Relaxed structures from a DFT study of these cases:
- atomic N on the Si-terminated MnP-type RhSi(011) surface; axes b < a < c, 1.3 N atoms/nm²
- subsurface interstitial N under the Si-terminated MnP-type RhSi(011) surface; axes b < a < c, 1.3 N atoms/nm²
- inward diffusion of N at the Si-terminated MnP-type RhSi(011) surface; axes b < a < c, 1.3 N atoms/nm²
- outward diffusion of N at the Si-terminated MnP-type RhSi(011) surface; axes b < a < c, 1.3 N atoms/nm²
- the transition state for diffusion of N into the Si-terminated MnP-type RhSi(011) surface; axes b < a < c, 1.3 N atoms/nm²

They can include metastable forms, forms that only their symmetry keeps from distorting, and reference structures, such as a clean host or a free molecule. Many lattices were held, and may come from another functional. Learned potentials proposed many of the starting structures, and made any amorphous part.

A slab (1 N, 32 Rh and 32 Si atoms), relaxed in rev-vdW-DF2 with the first 20 atoms held:
65
Lattice="9.0261 0 0 -2.1576 8.7645 0 0 0 23.6" pbc="T T F"
Si 0.008 1.305 5.5
Si 6.682 4.062 5.5
Si 3.442 5.688 5.5
Si 1.09 8.444 5.5
Rh -0.078 3.615 6.226
Rh 4.418 3.594 6.226
Rh -1.174 7.976 6.226
Rh 3.356 7.998 6.226
Rh 2.271 1.739 6.491
Rh 6.801 1.761 6.491
Rh 1.209 6.143 6.491
Rh 5.705 6.121 6.491
Si 4.537 1.292 7.217
Si 2.185 4.05 7.217
Si -1.054 5.675 7.217
Si 5.619 8.432 7.217
Si 1.077 0.468 8.293
Si 7.751 3.225 8.293
Si 4.511 4.85 8.293
Si 2.159 7.607 8.293
Rh 1.022 2.771 9.048
Rh -0.094 7.121 9.047
Rh 4.446 7.158 9.047
Rh 5.504 2.733 9.078
Rh 3.357 0.877 9.296
Rh 7.895 0.928 9.27
Rh 2.303 5.313 9.262
Rh 6.784 5.251 9.267
Si 5.635 0.44 10.016
Si 3.264 3.205 10.001
Si 0.046 4.837 9.982
Si 6.69 7.56 9.99
Si -0.219 2.405 11.087
Si 5.579 4.034 11.125
Si 3.254 6.751 11.134
Si -0.008 8.415 11.092
Rh 6.549 1.913 11.815
Rh 2.05 1.962 11.8
Rh 0.959 6.309 11.776
Rh 5.536 6.358 11.78
Rh 8.939 0.12 11.977
Rh 3.349 4.485 11.983
Rh 7.835 4.46 11.997
Rh 4.427 0.04 12.064
Si 4.315 2.395 12.739
Si -1.29 6.776 12.744
Si 1.099 4.057 12.771
Si 4.544 8.315 12.808
Si 0.862 1.483 13.889
Si 6.696 3.212 13.91
Si 1.108 7.525 13.909
Rh 7.619 1.018 14.466
Rh 3.2 1.125 14.465
Rh 6.589 5.508 14.453
Rh 2.015 5.395 14.658
Rh 4.461 3.55 14.832
Rh -0.091 3.577 14.752
Rh -1.112 8.009 14.76
Rh 3.247 8.008 14.777
Si 4.288 5.8 15.236
Si 2.166 3.084 15.299
Si -0.24 5.875 15.329
Si 5.453 1.514 15.359
Si 5.784 7.744 15.57
N 4.412 7.103 16.383

A slab (1 N, 32 Rh and 32 Si atoms), relaxed in rev-vdW-DF2 with the first 20 atoms held:
65
Lattice="9.0261 0 0 -2.1576 8.7645 0 0 0 23.6" pbc="T T F"
Si 0.008 1.305 5.5
Si 6.682 4.062 5.5
Si 3.442 5.688 5.5
Si 1.09 8.444 5.5
Rh -0.078 3.615 6.226
Rh 4.418 3.594 6.226
Rh -1.174 7.976 6.226
Rh 3.356 7.998 6.226
Rh 2.271 1.739 6.491
Rh 6.801 1.761 6.491
Rh 1.209 6.143 6.491
Rh 5.705 6.121 6.491
Si 4.537 1.292 7.217
Si 2.185 4.05 7.217
Si -1.054 5.675 7.217
Si 5.619 8.432 7.217
Si 1.077 0.468 8.293
Si 7.751 3.225 8.293
Si 4.511 4.85 8.293
Si 2.159 7.607 8.293
Rh -0.085 7.109 9.049
Rh 4.449 7.15 9.046
Rh 5.509 2.729 9.07
Rh 1.013 2.774 9.055
Rh 3.354 0.878 9.291
Rh 7.901 0.923 9.281
Rh 2.292 5.304 9.27
Rh 6.781 5.256 9.276
Si 5.633 0.449 9.999
Si 3.269 3.199 10.006
Si 0.025 4.826 10.012
Si 6.707 7.561 9.982
Si -0.197 2.389 11.109
Si 5.587 3.996 11.111
Si 3.222 6.724 11.086
Si -0.01 8.391 11.094
Rh 2.079 1.943 11.824
Rh 0.947 6.291 11.817
Rh 5.513 6.301 11.804
Rh 6.556 1.925 11.851
Rh 4.405 0.039 12.024
Rh 8.961 0.087 11.989
Rh 3.372 4.447 12.054
Rh 7.839 4.442 12.071
Si 4.552 8.347 12.658
Si 1.1 3.995 12.786
Si -1.308 6.739 12.821
Si 4.324 2.355 12.855
Si 0.947 1.42 13.931
Si 1.125 7.519 13.947
Si 6.756 3.157 14.01
Si 4.391 5.808 13.984
Rh 7.69 0.946 14.389
Rh 3.272 1.073 14.626
Rh 2.116 5.321 14.556
Rh 3.354 7.942 14.61
Rh 6.653 5.473 14.696
Rh -0.029 3.536 14.798
Rh -1.115 7.941 14.826
Rh 4.57 3.522 14.931
Si 2.235 3.07 15.349
Si -0.096 5.848 15.368
Si 5.502 1.374 15.571
Si 5.594 7.594 15.565
N 6.671 0.166 16.217

A slab (1 N, 32 Rh and 32 Si atoms), relaxed in rev-vdW-DF2 with the first 20 atoms held:
65
Lattice="9.0261 0 0 -2.1576 8.7645 0 0 0 23.6" pbc="T T F"
Si 0.008 1.305 5.5
Si 6.682 4.062 5.5
Si 3.442 5.688 5.5
Si 1.09 8.444 5.5
Rh -0.078 3.615 6.226
Rh 4.418 3.594 6.226
Rh -1.174 7.976 6.226
Rh 3.356 7.998 6.226
Rh 2.271 1.739 6.491
Rh 6.801 1.761 6.491
Rh 1.209 6.143 6.491
Rh 5.705 6.121 6.491
Si 4.537 1.292 7.217
Si 2.185 4.05 7.217
Si -1.054 5.675 7.217
Si 5.619 8.432 7.217
Si 1.077 0.468 8.293
Si 7.751 3.225 8.293
Si 4.511 4.85 8.293
Si 2.159 7.607 8.293
Rh 5.493 2.722 8.999
Rh 1.012 2.764 9.075
Rh -0.083 7.113 9.076
Rh 4.425 7.16 9.1
Rh 6.767 5.269 9.211
Rh 3.331 0.878 9.259
Rh 7.89 0.911 9.289
Rh 2.316 5.304 9.282
Si 5.62 0.444 10.027
Si 3.262 3.178 9.982
Si 0.028 4.831 10.023
Si 6.713 7.579 9.989
Si 5.643 3.962 11.027
Si -0.192 2.357 11.126
Si -0.035 8.405 11.11
Si 3.24 6.831 11.232
Rh 5.762 6.198 11.704
Rh 6.552 1.912 11.781
Rh 2.051 1.959 11.854
Rh 3.403 4.464 11.942
Rh 0.991 6.31 11.864
Rh 4.3 0.174 12.011
Rh 8.948 0.071 12.067
Rh 7.915 4.394 12.085
N 4.32 7.119 12.704
Si 4.339 2.429 12.778
Si 1.144 4.017 12.797
Si -1.205 6.754 12.809
Si 6.457 0.045 13.212
Si 0.889 1.453 13.992
Si 6.776 3.142 13.974
Si 1.256 7.612 14.021
Si 4.271 6.018 14.156
Rh 6.631 5.523 14.54
Rh 3.267 1.153 14.568
Rh 2.077 5.398 14.61
Rh 4.503 3.663 14.747
Rh -0.041 3.59 14.823
Rh -1.09 7.978 14.819
Rh 7.709 1.035 14.905
Si 2.234 3.144 15.343
Si -0.127 5.901 15.324
Rh 3.35 8.062 15.283
Si 5.454 1.636 15.543
Si 5.706 7.527 15.528

A slab (1 N, 32 Rh and 32 Si atoms), relaxed in rev-vdW-DF2 with the first 20 atoms held:
65
Lattice="9.0261 0 0 -2.1576 8.7645 0 0 0 23.6" pbc="T T F"
Si 0.008 1.305 5.5
Si 6.682 4.062 5.5
Si 3.442 5.688 5.5
Si 1.09 8.444 5.5
Rh -0.078 3.615 6.226
Rh 4.418 3.594 6.226
Rh -1.174 7.976 6.226
Rh 3.356 7.998 6.226
Rh 2.271 1.739 6.491
Rh 6.801 1.761 6.491
Rh 1.209 6.143 6.491
Rh 5.705 6.121 6.491
Si 4.537 1.292 7.217
Si 2.185 4.05 7.217
Si -1.054 5.675 7.217
Si 5.619 8.432 7.217
Si 1.077 0.468 8.293
Si 7.751 3.225 8.293
Si 4.511 4.85 8.293
Si 2.159 7.607 8.293
Rh 4.453 7.153 9.029
Rh 5.507 2.731 9.068
Rh 1.008 2.767 9.059
Rh -0.093 7.118 9.053
Rh 3.351 0.872 9.28
Rh 7.895 0.922 9.292
Rh 2.307 5.301 9.275
Rh 6.783 5.266 9.286
Si 5.639 0.434 9.994
Si 3.263 3.177 9.982
Si 0.041 4.831 10.007
Si 6.699 7.574 10.024
Si -0.191 2.367 11.119
Si 5.622 4.004 11.106
Si 3.287 6.746 11.098
Si 0.012 8.367 11.107
Rh 2.074 1.917 11.846
Rh 1.002 6.271 11.836
Rh 6.555 1.907 11.879
Rh 5.532 6.29 11.892
Rh 4.444 0.02 12.025
Rh 3.356 4.449 12.006
Rh 8.967 0.061 12.069
Rh 7.872 4.439 12.073
Si 4.314 2.332 12.75
Si 1.124 3.985 12.822
Si -1.196 6.757 12.84
Si 4.544 8.342 12.822
Si 6.88 3.119 13.946
Si 4.495 5.406 13.948
Si 1.317 7.5 13.941
Si 0.98 1.423 13.98
Rh 3.405 1.088 14.536
Rh 7.693 0.956 14.613
N 5.471 4.036 14.581
Rh 2.204 5.253 14.616
Rh 6.97 5.509 14.732
Rh 0.063 3.5 14.859
Rh 3.558 7.73 14.877
Rh -0.924 7.987 14.858
Si 5.832 7.446 15.289
Si 2.277 3.003 15.479
Si 0.11 5.891 15.465
Si 5.54 1.211 15.555
Rh 4.454 3.153 16.063

A slab (1 N, 32 Rh and 32 Si atoms), relaxed in rev-vdW-DF2 with the first 20 atoms held:
65
Lattice="9.0261 0 0 -2.1576 8.7645 0 0 0 23.6" pbc="T T F"
Si 0.008 1.305 5.5
Si 6.682 4.062 5.5
Si 3.442 5.688 5.5
Si 1.09 8.444 5.5
Rh -0.078 3.615 6.226
Rh 4.418 3.594 6.226
Rh -1.174 7.976 6.226
Rh 3.356 7.998 6.226
Rh 2.271 1.739 6.491
Rh 6.801 1.761 6.491
Rh 1.209 6.143 6.491
Rh 5.705 6.121 6.491
Si 4.537 1.292 7.217
Si 2.185 4.05 7.217
Si -1.054 5.675 7.217
Si 5.619 8.432 7.217
Si 1.077 0.468 8.293
Si 7.751 3.225 8.293
Si 4.511 4.85 8.293
Si 2.159 7.607 8.293
Rh 1.016 2.769 9.042
Rh -0.102 7.119 9.026
Rh 5.506 2.739 9.064
Rh 4.455 7.15 9.076
Rh 3.351 0.874 9.259
Rh 7.9 0.919 9.277
Rh 2.318 5.298 9.281
Rh 6.777 5.27 9.299
Si 5.64 0.448 9.997
Si 3.272 3.174 9.971
Si 0.038 4.819 9.972
Si 6.691 7.577 10.048
Si -0.181 2.352 11.102
Si 5.607 4.019 11.127
Si 3.262 6.774 11.131
Si 0.006 8.375 11.087
Rh 0.979 6.269 11.741
Rh 2.101 1.926 11.785
Rh 6.576 1.906 11.818
Rh 4.42 0.061 12.019
Rh 7.852 4.434 12.025
Rh 3.354 4.46 12.003
Rh 5.468 6.332 11.96
Rh 9 0.056 12.084
Si 1.108 3.984 12.747
Si 4.347 2.358 12.814
Si -1.213 6.702 12.807
Si 4.528 8.442 12.907
Si 6.884 3.142 13.939
Si 1.403 7.412 13.861
Si 1.102 1.424 13.956
Si 4.264 5.725 14.023
N 2.676 6.362 14.549
Rh 3.416 0.99 14.616
Rh 7.875 1.008 14.602
Rh 6.74 5.454 14.613
Rh 4.562 3.526 14.844
Rh 0.123 3.555 14.794
Rh -0.83 7.858 14.797
Rh 3.673 8.051 15.167
Si 5.892 7.517 15.333
Si 5.662 1.551 15.454
Si 2.323 2.922 15.549
Si -0.167 5.761 15.676
Rh 2.024 5.139 15.992

A slab (1 N, 32 Rh and 32 Si atoms), relaxed in rev-vdW-DF2 with the first 20 atoms held:
65
Lattice="9.0261 0 0 -2.1576 8.7645 0 0 0 23.6" pbc="T T F"
Si 0.008 1.305 5.5
Si 6.682 4.062 5.5
Si 3.442 5.688 5.5
Si 1.09 8.444 5.5
Rh -0.078 3.615 6.226
Rh 4.418 3.594 6.226
Rh -1.174 7.976 6.226
Rh 3.356 7.998 6.226
Rh 2.271 1.739 6.491
Rh 6.801 1.761 6.491
Rh 1.209 6.143 6.491
Rh 5.705 6.121 6.491
Si 4.537 1.292 7.217
Si 2.185 4.05 7.217
Si -1.054 5.675 7.217
Si 5.619 8.432 7.217
Si 1.077 0.468 8.293
Si 7.751 3.225 8.293
Si 4.511 4.85 8.293
Si 2.159 7.607 8.293
Rh 1.007 2.775 9.034
Rh 5.504 2.739 9.058
Rh -0.087 7.111 9.077
Rh 4.455 7.144 9.066
Rh 3.353 0.874 9.275
Rh 7.884 0.927 9.261
Rh 2.297 5.31 9.281
Rh 6.79 5.259 9.29
Si 5.634 0.447 10.001
Si 3.279 3.202 9.971
Si 0.039 4.822 10.027
Si 6.695 7.58 10.005
Si -0.188 2.36 11.09
Si 5.627 4.008 11.106
Si 3.233 6.759 11.111
Si 0.012 8.372 11.117
Rh 2.096 1.929 11.679
Rh 6.59 1.903 11.835
Rh 5.505 6.312 11.834
Rh 0.965 6.296 11.851
Rh 4.43 0.061 12.044
Rh 8.953 0.071 11.989
Rh 3.364 4.457 12.008
Rh 7.918 4.398 12.09
Si 4.392 2.378 12.765
Si -1.272 6.763 12.8
Si 4.553 8.397 12.824
Si 1.138 3.947 12.918
N 1.679 2.237 13.646
Si 4.308 5.84 13.937
Si 1.121 7.565 13.95
Si 6.775 3.117 13.984
Rh 6.657 5.456 14.526
Rh 3.255 1.078 14.586
Rh 2.036 5.404 14.554
Rh 7.568 0.947 14.762
Rh 4.502 3.586 14.787
Rh 3.334 7.936 14.811
Si 0.745 1.392 14.865
Rh -1.124 7.888 14.909
Rh -0.16 3.628 15.033
Si 2.248 3.233 15.322
Si 5.393 1.486 15.446
Si -0.131 5.882 15.439
Si 5.593 7.405 15.362

A slab (1 N, 32 Rh and 32 Si atoms), relaxed in rev-vdW-DF2 with the first 20 atoms held:
65
Lattice="9.0261 0 0 -2.1576 8.7645 0 0 0 23.6" pbc="T T F"
Si 0.008 1.305 5.5
Si 6.682 4.062 5.5
Si 3.442 5.688 5.5
Si 1.09 8.444 5.5
Rh -0.078 3.615 6.226
Rh 4.418 3.594 6.226
Rh -1.174 7.976 6.226
Rh 3.356 7.998 6.226
Rh 2.271 1.739 6.491
Rh 6.801 1.761 6.491
Rh 1.209 6.143 6.491
Rh 5.705 6.121 6.491
Si 4.537 1.292 7.217
Si 2.185 4.05 7.217
Si -1.054 5.675 7.217
Si 5.619 8.432 7.217
Si 1.077 0.468 8.293
Si 7.751 3.225 8.293
Si 4.511 4.85 8.293
Si 2.159 7.607 8.293
Rh 5.545 2.7 8.964
Rh 1 2.778 9.101
Rh -0.101 7.12 9.086
Rh 4.432 7.145 9.091
Rh 6.752 5.319 9.215
Rh 3.329 0.874 9.308
Rh 7.897 0.918 9.273
Rh 2.298 5.275 9.301
Si 5.633 0.447 10.022
Si 3.259 3.147 10
Si 0.001 4.828 10.04
Si 6.676 7.596 10.062
Si 5.909 4.086 10.992
Si -0.184 2.369 11.137
Si 3.182 6.754 11.11
Si -0.051 8.445 11.149
N 4.363 3.422 11.397
Rh 6.627 1.84 11.826
Rh 0.878 6.331 11.799
Rh 5.465 6.341 11.886
Rh 4.394 0.032 12.048
Rh 1.97 1.959 12.029
Rh 8.918 0.072 12.123
Rh 7.873 4.429 12.149
Rh 3.12 4.675 12.32
Si 4.323 2.268 12.788
Si -1.298 6.749 12.847
Si 4.493 8.362 12.874
Si 0.995 4.036 13.035
Si 6.773 3.088 13.984
Si 1.153 7.432 14
Si 0.872 1.399 14.102
Si 4.306 5.797 14.095
Rh 3.231 1.013 14.596
Rh 6.652 5.41 14.605
Rh 7.648 0.915 14.693
Rh 4.482 3.501 14.771
Rh 2.061 5.301 14.884
Rh -1.116 7.895 14.88
Rh 3.357 7.882 14.892
Rh -0.073 3.48 15.032
Si 5.442 1.436 15.393
Si 5.646 7.422 15.426
Si 2.235 2.997 15.479
Si -0.166 5.818 15.469

A slab (1 N, 32 Rh and 32 Si atoms), relaxed in rev-vdW-DF2 with the first 20 atoms held:
65
Lattice="9.0261 0 0 -2.1576 8.7645 0 0 0 23.6" pbc="T T F"
Si 0.008 1.305 5.5
Si 6.682 4.062 5.5
Si 3.442 5.688 5.5
Si 1.09 8.444 5.5
Rh -0.078 3.615 6.226
Rh 4.418 3.594 6.226
Rh -1.174 7.976 6.226
Rh 3.356 7.998 6.226
Rh 2.271 1.739 6.491
Rh 6.801 1.761 6.491
Rh 1.209 6.143 6.491
Rh 5.705 6.121 6.491
Si 4.537 1.292 7.217
Si 2.185 4.05 7.217
Si -1.054 5.675 7.217
Si 5.619 8.432 7.217
Si 1.077 0.468 8.293
Si 7.751 3.225 8.293
Si 4.511 4.85 8.293
Si 2.159 7.607 8.293
Rh -0.098 7.121 9.036
Rh 5.5 2.735 9.076
Rh 1.02 2.775 9.05
Rh 4.455 7.146 9.053
Rh 3.351 0.882 9.277
Rh 7.89 0.927 9.266
Rh 6.789 5.248 9.287
Rh 2.307 5.308 9.281
Si 5.633 0.441 10.02
Si 3.283 3.205 10.001
Si 0.05 4.829 10.004
Si 6.697 7.554 9.979
Si -0.184 2.38 11.091
Si 5.635 3.985 11.139
Si 3.284 6.742 11.12
Si 0.017 8.39 11.085
Rh 2.129 1.914 11.746
Rh 0.97 6.338 11.778
Rh 6.603 1.896 11.866
Rh 5.553 6.296 11.865
Rh 8.951 0.084 11.979
Rh 7.911 4.433 12.048
Rh 4.465 0.022 12.067
Rh 3.383 4.47 12.054
Si 4.367 2.304 12.826
Si -1.231 6.756 12.87
Si 4.561 8.335 12.856
Si 1.124 4.286 12.994
N 1.394 2.675 13.715
Si 1.007 0.997 13.89
Si 6.894 3.071 13.983
Si 4.445 5.725 14.021
Si 1.303 7.36 14
Rh 7.793 0.838 14.645
Rh 6.772 5.373 14.624
Rh 3.431 0.874 14.698
Rh 4.61 3.45 14.838
Rh 2.218 5.296 14.896
Rh 3.525 7.803 14.914
Rh -0.047 3.558 15.026
Rh -0.95 7.775 15.032
Si 2.345 2.929 15.279
Si 5.613 1.38 15.388
Si 5.768 7.359 15.443
Si 0.001 5.755 15.606

A slab (1 N, 32 Rh and 32 Si atoms), relaxed in rev-vdW-DF2 with the first 20 atoms held:
65
Lattice="9.0261 0 0 -2.1576 8.7645 0 0 0 23.6" pbc="T T F"
Si 0.008 1.305 5.5
Si 6.682 4.062 5.5
Si 3.442 5.688 5.5
Si 1.09 8.444 5.5
Rh -0.078 3.615 6.226
Rh 4.418 3.594 6.226
Rh -1.174 7.976 6.226
Rh 3.356 7.998 6.226
Rh 2.271 1.739 6.491
Rh 6.801 1.761 6.491
Rh 1.209 6.143 6.491
Rh 5.705 6.121 6.491
Si 4.537 1.292 7.217
Si 2.185 4.05 7.217
Si -1.054 5.675 7.217
Si 5.619 8.432 7.217
Si 1.077 0.468 8.293
Si 7.751 3.225 8.293
Si 4.511 4.85 8.293
Si 2.159 7.607 8.293
Rh -0.091 7.116 9.044
Rh 5.501 2.734 9.053
Rh 1.017 2.768 9.057
Rh 4.457 7.151 9.054
Rh 3.342 0.881 9.289
Rh 7.898 0.923 9.279
Rh 2.304 5.307 9.275
Rh 6.788 5.256 9.289
Si 5.631 0.445 9.991
Si 3.264 3.19 10.005
Si 0.048 4.83 10.001
Si 6.709 7.576 10
Si -0.193 2.372 11.101
Si 5.589 4.006 11.103
Si 3.238 6.764 11.096
Si 0.003 8.386 11.099
Rh 6.554 1.914 11.81
Rh 0.982 6.291 11.833
Rh 5.509 6.318 11.822
Rh 2.057 1.943 11.877
Rh 4.415 0.068 12.018
Rh 8.959 0.074 12.03
Rh 7.871 4.425 12.034
Rh 3.361 4.466 12.025
Si 4.316 2.37 12.814
Si 1.114 3.998 12.822
Si -1.247 6.74 12.765
Si 4.518 8.373 12.783
Si 6.771 3.129 13.921
Si 4.377 5.803 13.941
Si 1.227 7.529 13.934
Si 0.935 1.422 14.014
Rh 7.665 0.947 14.533
Rh 6.734 5.442 14.549
Rh 3.303 1.041 14.571
Rh 2.104 5.35 14.59
Rh -0.093 3.533 14.794
Rh 4.581 3.555 14.848
Rh -1.037 7.916 14.783
Rh 3.426 7.911 14.841
Si 5.696 7.437 15.297
Si 5.495 1.446 15.406
Si -0.081 5.84 15.369
N 1.374 2.14 15.63
Si 2.486 3.412 15.78

A slab (1 N, 32 Rh and 32 Si atoms), relaxed in rev-vdW-DF2 with the first 20 atoms held:
65
Lattice="9.0261 0 0 -2.1576 8.7645 0 0 0 23.6" pbc="T T F"
Si 0.008 1.305 5.5
Si 6.682 4.062 5.5
Si 3.442 5.688 5.5
Si 1.09 8.444 5.5
Rh -0.078 3.615 6.226
Rh 4.418 3.594 6.226
Rh -1.174 7.976 6.226
Rh 3.356 7.998 6.226
Rh 2.271 1.739 6.491
Rh 6.801 1.761 6.491
Rh 1.209 6.143 6.491
Rh 5.705 6.121 6.491
Si 4.537 1.292 7.217
Si 2.185 4.05 7.217
Si -1.054 5.675 7.217
Si 5.619 8.432 7.217
Si 1.077 0.468 8.293
Si 7.751 3.225 8.293
Si 4.511 4.85 8.293
Si 2.159 7.607 8.293
Rh -0.128 7.105 8.903
Rh 5.506 2.718 9.078
Rh 1.017 2.781 9.058
Rh 4.418 7.153 9.083
Rh 3.309 0.897 9.181
Rh 7.93 0.897 9.305
Rh 6.79 5.229 9.287
Rh 2.275 5.33 9.276
Si 6.677 7.534 10.033
Si 5.67 0.447 10.131
Si 3.303 3.263 10.062
Si 0.061 4.817 10.104
N 3.212 0.283 11.109
Si -0.02 7.722 11.119
Si -0.001 2.254 11.178
Si 5.774 3.83 11.178
Si 3.411 6.56 11.192
Rh 5.679 6.149 11.921
Rh 6.775 1.745 11.989
Rh 2.243 1.825 11.992
Rh 1.24 6.038 12.125
Rh -1.987 8.654 12.132
Rh -1.004 4.286 12.181
Rh 3.576 4.253 12.22
Rh 2.548 8.584 12.38
Si 4.842 8.187 12.922
Si 4.596 2.242 13.013
Si 1.245 3.794 13
Si -1.112 6.541 13.039
Si 1.209 1.228 14.123
Si 7.073 2.944 14.137
Si 4.644 5.581 14.103
Si 1.425 7.319 14.202
Rh 7.981 0.734 14.719
Rh 3.539 0.886 14.791
Rh 2.368 5.128 14.774
Rh 6.983 5.23 14.842
Rh 3.67 7.714 14.922
Rh -0.807 7.749 15.032
Rh 0.253 3.303 15.067
Rh 4.808 3.364 15.064
Si 5.793 1.258 15.496
Si 2.531 2.881 15.54
Si 5.939 7.25 15.497
Si 0.182 5.634 15.565

A slab (1 N, 32 Rh and 32 Si atoms), relaxed in rev-vdW-DF2 with the first 20 atoms held:
65
Lattice="9.0261 0 0 -2.1576 8.7645 0 0 0 23.6" pbc="T T F"
Si 0.008 1.305 5.5
Si 6.682 4.062 5.5
Si 3.442 5.688 5.5
Si 1.09 8.444 5.5
Rh -0.078 3.615 6.226
Rh 4.418 3.594 6.226
Rh -1.174 7.976 6.226
Rh 3.356 7.998 6.226
Rh 2.271 1.739 6.491
Rh 6.801 1.761 6.491
Rh 1.209 6.143 6.491
Rh 5.705 6.121 6.491
Si 4.537 1.292 7.217
Si 2.185 4.05 7.217
Si -1.054 5.675 7.217
Si 5.619 8.432 7.217
Si 1.077 0.468 8.293
Si 7.751 3.225 8.293
Si 4.511 4.85 8.293
Si 2.159 7.607 8.293
Rh 5.454 2.794 8.92
Rh 4.635 7.076 8.972
Rh 1.015 2.777 9.052
Rh -0.075 7.129 9.079
Rh 3.292 0.931 9.3
Rh 7.93 0.953 9.304
Rh 6.82 5.239 9.305
Rh 2.328 5.281 9.252
N 3.08 8.096 9.817
Si 3.251 3.204 10.049
Si 0.063 4.832 10.044
Si 6.745 7.57 10.058
Si 5.695 0.948 10.252
Si -0.168 2.382 11.149
Si 5.645 3.948 11.131
Si 3.184 6.793 11.12
Si 0.043 8.411 11.157
Rh 5.479 6.34 11.829
Rh 2.091 1.954 11.88
Rh 0.99 6.302 11.888
Rh 3.4 4.462 12.044
Rh 8.989 0.073 12.083
Rh 6.658 1.911 12.106
Rh 7.867 4.451 12.087
Rh 4.405 0.117 12.268
Si 1.132 4.003 12.849
Si -1.255 6.753 12.861
Si 4.576 8.363 12.869
Si 4.337 2.434 12.954
Si 1.012 1.416 14.039
Si 4.459 5.771 14.013
Si 1.252 7.526 14.071
Si 6.861 3.147 14.172
Rh 2.188 5.324 14.61
Rh 7.784 0.936 14.702
Rh 6.788 5.45 14.687
Rh 3.342 1.083 14.76
Rh 0.073 3.529 14.908
Rh -0.998 7.934 14.903
Rh 3.494 7.884 14.88
Rh 4.603 3.566 14.997
Si 2.321 3.083 15.449
Si -0.002 5.843 15.409
Si 5.756 7.446 15.43
Si 5.587 1.437 15.477
